Relaxed structures: Pm-3m HfIr3(100) on Fm-3m HoN(100)

4 cells of HfIr3(100) on 5 of HoN(100), with [001] along [01-3]; the film is strained by −2.5% and −2.5% in the plane and +2.1% along its normal. The learned potential PET-MAD placed the film on the substrate, for up to three pairs of terminations. DFT then relaxed up to 6 Å on each side of the interface, with the rest of the substrate held and the rest of the film rigid, and the same atoms of each slab alone.

The interface (12 Hf, 50 Ho, 36 Ir and 50 N atoms), relaxed in r2SCAN+rVV10:
148
Lattice="3.4255 6.8509 0 -6.8509 3.4255 0 0 0 48" pbc="T T F"
Ho -1.713 1.711 6.752
N -3.43 3.423 6.794
N -0.004 3.423 6.794
Ho -5.138 5.136 6.752
Ho -1.713 5.136 6.752
Ho 1.713 5.136 6.752
N -3.43 6.848 6.794
N -0.004 6.848 6.794
N 3.421 6.848 6.794
Ho -1.713 8.562 6.752
N -1.717 1.713 9.128
Ho -6.849 3.425 9.147
Ho -3.423 3.425 9.147
Ho 0.002 3.425 9.147
N -5.142 5.138 9.128
N -1.717 5.138 9.128
N 1.709 5.138 9.128
Ho -3.423 6.851 9.147
Ho 0.002 6.851 9.147
N -1.717 8.563 9.128
N 0 0 11.616
Ho -1.713 1.713 11.616
N -3.425 3.425 11.616
N 0 3.425 11.616
Ho -5.138 5.138 11.616
Ho -1.713 5.138 11.616
Ho 1.713 5.138 11.616
N -3.425 6.851 11.616
N 0 6.851 11.616
Ho -1.713 8.564 11.616
Ho 0 0 14.038
N -1.713 1.713 14.038
Ho -3.425 3.425 14.038
Ho 0 3.425 14.038
N -5.138 5.138 14.038
N -1.713 5.138 14.038
N 1.713 5.138 14.038
Ho -3.425 6.851 14.038
Ho 0 6.851 14.038
N -1.713 8.564 14.038
N 0 0 16.46
Ho -1.713 1.713 16.46
N -3.425 3.425 16.46
N 0 3.425 16.46
Ho -5.138 5.138 16.46
Ho -1.713 5.138 16.46
Ho 1.713 5.138 16.46
N -3.425 6.851 16.46
N 0 6.851 16.46
Ho -1.713 8.564 16.46
Ho 0 0 18.882
N -1.713 1.713 18.882
Ho -3.425 3.425 18.882
Ho 0 3.425 18.882
N -5.138 5.138 18.882
N -1.713 5.138 18.882
N 1.713 5.138 18.882
Ho -3.425 6.851 18.882
Ho 0 6.851 18.882
N -1.713 8.564 18.882
N 0 0 21.304
Ho -1.713 1.713 21.304
N -3.425 3.425 21.304
N 0 3.425 21.304
Ho -5.138 5.138 21.304
Ho -1.713 5.138 21.304
Ho 1.713 5.138 21.304
N -3.425 6.851 21.304
N 0 6.851 21.304
Ho -1.713 8.564 21.304
Ho 0 0 23.726
N -1.713 1.713 23.726
Ho -3.425 3.425 23.726
Ho 0 3.425 23.726
N -5.138 5.138 23.726
N -1.713 5.138 23.726
N 1.713 5.138 23.726
Ho -3.425 6.851 23.726
Ho 0 6.851 23.726
N -1.713 8.564 23.726
Ho -1.713 1.713 26.13
N -3.431 3.434 26.144
N 0.009 3.431 26.144
Ho -5.133 5.135 26.145
Ho -1.709 5.143 26.145
Ho 1.709 5.133 26.145
N -0.008 6.845 26.143
N -3.425 6.851 26.128
Ho -1.717 8.567 26.145
N -3.42 10.268 26.144
N -1.712 1.713 28.386
Ho 0.03 3.404 28.532
Ho -3.404 3.455 28.532
N -5.095 5.143 28.492
N 1.718 5.096 28.492
N -1.717 5.181 28.492
Ho 3.404 6.821 28.532
Ho -3.425 6.851 28.52
Ho -0.03 6.872 28.532
N -1.755 8.559 28.492
Ir 2.002 4.903 30.765
Ir -4.9 5.427 30.764
Ir -1.999 5.375 30.764
Ir -1.947 8.277 30.764
Ir -0.193 0.566 31.219
Ir -3.228 2.861 31.219
Ir -0.564 3.232 31.219
Ir 0.567 7.047 31.218
Hf -3.423 6.852 32.81
Hf -5.136 3.427 33.042
Hf 0.002 5.14 33.042
Hf -1.711 1.714 33.218
Ir 0.91 2.53 33.192
Ir -2.526 4.334 33.192
Ir 2.53 5.944 33.192
Ir -0.906 7.749 33.192
Ir 1.713 4.228 35.112
Ir -4.224 5.138 35.112
Ir -1.709 6.051 35.112
Ir -2.623 8.567 35.112
Ir 0.032 0.877 35.152
Ir -3.454 2.552 35.152
Ir -0.873 3.457 35.152
Ir 0.877 6.822 35.152
Hf -1.712 1.714 37.133
Hf -5.137 3.427 37.133
Hf 0.001 5.139 37.133
Hf -3.425 6.852 37.133
Ir 0.859 2.571 37.169
Ir -2.567 4.283 37.169
Ir 2.572 5.996 37.169
Ir -0.854 7.709 37.169
Ir 0.007 0.857 39.167
Ir -3.419 2.57 39.167
Ir -0.851 3.423 39.166
Ir 1.719 4.283 39.167
Ir -4.277 5.136 39.166
Ir -1.706 5.995 39.167
Ir 0.861 6.849 39.166
Ir -2.564 8.562 39.166
Hf -1.71 1.713 41.148
Ir 0.862 2.567 41.12
Hf -5.136 3.426 41.148
Ir -2.563 4.28 41.12
Hf 0.003 5.138 41.148
Ir 2.575 5.992 41.12
Hf -3.423 6.851 41.148
Ir -0.851 7.705 41.12

The strained slab of Pm-3m HfIr3(100) alone (12 Hf and 36 Ir atoms), relaxed in r2SCAN+rVV10:
48
Lattice="3.4255 6.8509 0 -6.8509 3.4255 0 0 0 24" pbc="T T F"
Ir -0.474 0.326 6.925
Ir -4.979 5.284 6.925
Ir -2.185 5.464 6.925
Ir 0.157 6.996 6.925
Ir -3.426 2.892 7.075
Ir -0.664 3.171 7.073
Ir 1.712 4.605 7.074
Ir -2.377 8.31 7.074
Hf -1.696 1.59 8.963
Hf -5.202 3.54 8.962
Hf -0.064 5.253 8.963
Hf -3.409 6.728 8.962
Ir 0.84 2.682 9.135
Ir -2.518 4.188 9.135
Ir 2.62 5.901 9.135
Ir -0.873 7.82 9.135
Ir 0.009 0.883 11.064
Ir -3.431 2.555 11.087
Ir -0.871 3.44 11.086
Ir 1.707 4.268 11.087
Ir -4.261 5.129 11.063
Ir -1.704 6.021 11.064
Ir 0.877 6.842 11.064
Ir -2.584 8.578 11.086
Hf -1.71 1.718 13.074
Ir 0.86 2.574 13.111
Hf -5.136 3.43 13.074
Ir -2.565 4.287 13.111
Hf 0.002 5.143 13.074
Ir 2.573 6 13.111
Hf -3.423 6.856 13.074
Ir -0.853 7.713 13.111
Ir 0.008 0.861 15.108
Ir -3.418 2.574 15.108
Ir -0.85 3.427 15.107
Ir 1.721 4.286 15.108
Ir -4.275 5.14 15.107
Ir -1.705 5.999 15.108
Ir 0.863 6.853 15.107
Ir -2.563 8.565 15.107
Hf -1.709 1.717 17.089
Ir 0.863 2.571 17.062
Hf -5.134 3.429 17.089
Ir -2.562 4.283 17.062
Hf 0.004 5.142 17.089
Ir 2.576 5.996 17.062
Hf -3.422 6.855 17.089
Ir -0.849 7.709 17.062

The interface (12 Hf, 50 Ho, 36 Ir and 50 N atoms), relaxed in r2SCAN+rVV10:
148
Lattice="3.4255 6.8509 0 -6.8509 3.4255 0 0 0 48" pbc="T T F"
Ho -1.713 1.711 6.781
N -3.43 3.423 6.823
N -0.004 3.423 6.823
Ho -5.138 5.136 6.781
Ho -1.713 5.136 6.781
Ho 1.713 5.136 6.781
N -3.43 6.848 6.823
N -0.004 6.848 6.823
N 3.421 6.848 6.823
Ho -1.713 8.562 6.781
N -1.717 1.713 9.158
Ho -6.849 3.425 9.176
Ho -3.423 3.425 9.176
Ho 0.002 3.425 9.176
N -5.142 5.138 9.158
N -1.717 5.138 9.158
N 1.709 5.138 9.158
Ho -3.423 6.851 9.176
Ho 0.002 6.851 9.176
N -1.717 8.563 9.158
N 0 0 11.645
Ho -1.713 1.713 11.645
N -3.425 3.425 11.645
N 0 3.425 11.645
Ho -5.138 5.138 11.645
Ho -1.713 5.138 11.645
Ho 1.713 5.138 11.645
N -3.425 6.851 11.645
N 0 6.851 11.645
Ho -1.713 8.564 11.645
Ho 0 0 14.067
N -1.713 1.713 14.067
Ho -3.425 3.425 14.067
Ho 0 3.425 14.067
N -5.138 5.138 14.067
N -1.713 5.138 14.067
N 1.713 5.138 14.067
Ho -3.425 6.851 14.067
Ho 0 6.851 14.067
N -1.713 8.564 14.067
N 0 0 16.489
Ho -1.713 1.713 16.489
N -3.425 3.425 16.489
N 0 3.425 16.489
Ho -5.138 5.138 16.489
Ho -1.713 5.138 16.489
Ho 1.713 5.138 16.489
N -3.425 6.851 16.489
N 0 6.851 16.489
Ho -1.713 8.564 16.489
Ho 0 0 18.911
N -1.713 1.713 18.911
Ho -3.425 3.425 18.911
Ho 0 3.425 18.911
N -5.138 5.138 18.911
N -1.713 5.138 18.911
N 1.713 5.138 18.911
Ho -3.425 6.851 18.911
Ho 0 6.851 18.911
N -1.713 8.564 18.911
N 0 0 21.334
Ho -1.713 1.713 21.334
N -3.425 3.425 21.334
N 0 3.425 21.334
Ho -5.138 5.138 21.334
Ho -1.713 5.138 21.334
Ho 1.713 5.138 21.334
N -3.425 6.851 21.334
N 0 6.851 21.334
Ho -1.713 8.564 21.334
Ho 0 0 23.756
N -1.713 1.713 23.756
Ho -3.425 3.425 23.756
Ho 0 3.425 23.756
N -5.138 5.138 23.756
N -1.713 5.138 23.756
N 1.713 5.138 23.756
Ho -3.425 6.851 23.756
Ho 0 6.851 23.756
N -1.713 8.564 23.756
N 0 3.425 26.147
Ho -1.713 8.564 26.146
Ho -1.708 1.683 26.17
N -3.405 3.431 26.194
Ho -5.138 5.13 26.176
Ho -1.713 5.146 26.176
Ho 1.707 5.168 26.17
N -3.446 6.845 26.194
N 3.408 6.843 26.17
N 0.018 6.858 26.17
Ho 0 3.425 28.435
N -1.713 8.564 28.386
Ho -3.419 3.419 28.533
N -1.725 5.093 28.526
N -5.127 5.183 28.527
Ho -3.432 6.857 28.533
Ho -0.055 6.919 28.639
Ho -3.371 10.208 28.639
N -1.619 1.707 28.663
N 1.619 5.143 28.663
Ir -1.513 4.717 30.657
Ir -5.339 5.559 30.657
Hf -1.239 1.842 30.877
Hf 1.238 5.008 30.876
Ir -0.12 7.574 31.418
Ir -3.308 9.552 31.418
Hf -4.102 3.433 31.546
Hf -2.75 6.842 31.546
Ir -0.001 3.425 32.994
Ir 1.712 6.85 33.18
Ir -2.505 2.54 33.331
Ir -6.018 4.389 33.285
Ir -0.835 5.886 33.285
Ir -4.348 7.735 33.331
Ir -1.714 8.563 33.344
Ir -3.427 5.138 33.384
Hf -0.842 1.712 35.309
Hf -4.301 3.421 35.315
Ir -1.714 4.264 35.303
Hf 0.839 5.138 35.309
Ir -5.139 6.011 35.303
Hf -2.552 6.854 35.315
Ir 0.007 7.689 35.312
Ir -3.434 9.437 35.312
Ir -2.57 2.569 37.322
Ir -0.001 3.425 37.321
Ir -5.995 4.282 37.322
Ir -3.426 5.137 37.321
Ir -0.857 5.995 37.322
Ir 1.712 6.85 37.321
Ir -4.283 7.708 37.322
Ir -1.714 8.563 37.321
Hf -0.858 1.713 39.297
Hf -4.283 3.426 39.297
Ir -1.714 4.282 39.334
Hf 0.855 5.139 39.297
Ir -5.14 5.995 39.334
Hf -2.571 6.852 39.297
Ir -0.002 7.708 39.334
Ir -3.427 9.42 39.334
Ir -2.568 2.566 41.254
Ir 0 3.426 41.252
Ir -5.994 4.279 41.254
Ir -3.426 5.139 41.252
Ir -0.856 5.991 41.254
Ir 1.713 6.851 41.252
Ir -4.281 7.704 41.254
Ir -1.713 8.564 41.252

The strained slab of Pm-3m HfIr3(100) alone (12 Hf and 36 Ir atoms), relaxed in r2SCAN+rVV10:
48
Lattice="3.4255 6.8509 0 -6.8509 3.4255 0 0 0 23.04" pbc="T T F"
Hf -0.861 1.71 6.586
Hf -4.286 3.423 6.586
Ir -1.716 4.278 6.561
Hf 0.852 5.136 6.586
Ir -5.141 5.991 6.562
Hf -2.574 6.848 6.586
Ir -0.003 7.704 6.561
Ir -3.428 9.416 6.561
Ir -2.573 2.566 8.534
Ir -0.004 3.422 8.535
Ir -5.998 4.279 8.534
Ir -3.429 5.135 8.535
Ir -0.86 5.991 8.534
Ir 1.709 6.848 8.535
Ir -4.286 7.704 8.534
Ir -1.716 8.56 8.535
Ir -1.717 4.279 10.539
Ir -5.142 5.992 10.539
Ir -0.004 7.704 10.539
Ir -3.429 9.417 10.539
Hf -0.86 1.71 10.555
Hf -4.286 3.422 10.555
Hf 0.853 5.135 10.555
Hf -2.573 6.848 10.556
Ir -2.573 2.567 12.553
Ir -0.004 3.422 12.552
Ir -5.998 4.279 12.553
Ir -3.429 5.135 12.552
Ir -0.86 5.992 12.553
Ir 1.709 6.847 12.552
Ir -4.286 7.705 12.553
Ir -1.716 8.56 12.552
Hf -0.861 1.711 14.528
Hf -4.286 3.424 14.528
Hf 0.852 5.136 14.528
Hf -2.573 6.849 14.528
Ir -1.717 4.279 14.566
Ir -5.143 5.992 14.566
Ir -0.004 7.705 14.566
Ir -3.43 9.418 14.566
Ir -2.571 2.563 16.485
Ir -0.003 3.423 16.483
Ir -5.997 4.276 16.485
Ir -3.428 5.136 16.483
Ir -0.859 5.989 16.485
Ir 1.71 6.849 16.483
Ir -4.284 7.701 16.485
Ir -1.716 8.561 16.483
